Relaxed structures: P63mc CdS(10-10) on P21/c HfO2(11-1)

3 cells of CdS(10-10) on 2 of HfO2(11-1), with [0001] along [101]; the film is strained by +4.7% and −1.1% in the plane and −2.4% along its normal. The learned potential PET-MAD placed the film on the substrate, for up to three pairs of terminations. DFT then relaxed up to 6 Å on each side of the interface, with the rest of the substrate held and the rest of the film rigid, and the same atoms of each slab alone.

The strained slab of P63mc CdS(10-10) alone (36 Cd and 36 S atoms), relaxed in r2SCAN+rVV10:
72
Lattice="6.7011 0 0 -0.268 13.0119 0 0 0 32" pbc="T T F"
S 3.682 1.205 6.609
S 3.595 5.542 6.607
S 3.504 9.879 6.608
Cd 1.355 1.207 7.264
Cd 1.268 5.545 7.265
Cd 1.177 9.882 7.263
Cd 4.264 3.388 7.728
Cd 4.173 7.726 7.729
Cd 4.084 12.062 7.729
S 0.165 3.354 7.797
S 0.074 7.692 7.796
S -0.014 12.028 7.797
Cd 0.952 3.371 10.237
S 3.498 3.366 10.212
Cd 0.862 7.708 10.236
S 3.408 7.702 10.214
Cd 0.773 12.046 10.237
S 3.319 12.04 10.214
S 0.159 1.187 11.263
Cd 4.306 1.212 11.311
S 0.07 5.524 11.263
Cd 4.217 5.549 11.311
S -0.02 9.861 11.263
Cd 4.127 9.886 11.311
Cd 0.956 1.208 13.674
S 3.51 1.19 13.722
Cd 0.866 5.546 13.674
S 3.421 5.528 13.722
Cd 0.777 9.883 13.674
S 3.331 9.865 13.722
S 0.115 3.355 14.771
Cd 4.261 3.38 14.819
S 0.025 7.693 14.771
Cd 4.172 7.718 14.819
S -0.064 12.03 14.771
Cd 4.083 12.055 14.819
Cd 0.911 3.377 17.182
S 3.465 3.359 17.231
Cd 0.822 7.714 17.182
S 3.376 7.696 17.231
S 3.287 12.034 17.231
Cd 0.732 12.052 17.182
S 0.159 1.187 18.279
Cd 4.306 1.212 18.328
S 0.07 5.524 18.279
Cd 4.217 5.549 18.328
S -0.02 9.861 18.279
Cd 4.127 9.886 18.328
Cd 0.956 1.208 20.69
S 3.51 1.19 20.739
Cd 0.866 5.546 20.69
S 3.421 5.528 20.739
Cd 0.777 9.883 20.69
S 3.331 9.865 20.739
S 0.148 3.361 21.792
Cd 4.302 3.376 21.761
S 0.059 7.699 21.792
Cd 4.213 7.713 21.761
S -0.03 12.036 21.792
Cd 4.124 12.051 21.761
S 3.522 3.357 24.203
S 3.433 7.695 24.203
S 3.344 12.032 24.203
Cd 0.919 3.387 24.268
Cd 0.83 7.724 24.268
Cd 0.74 12.061 24.268
Cd 4.719 1.213 24.736
Cd 4.63 5.551 24.736
Cd 4.541 9.888 24.736
S 0.344 1.204 25.393
S 0.255 5.542 25.393
S 0.165 9.879 25.393
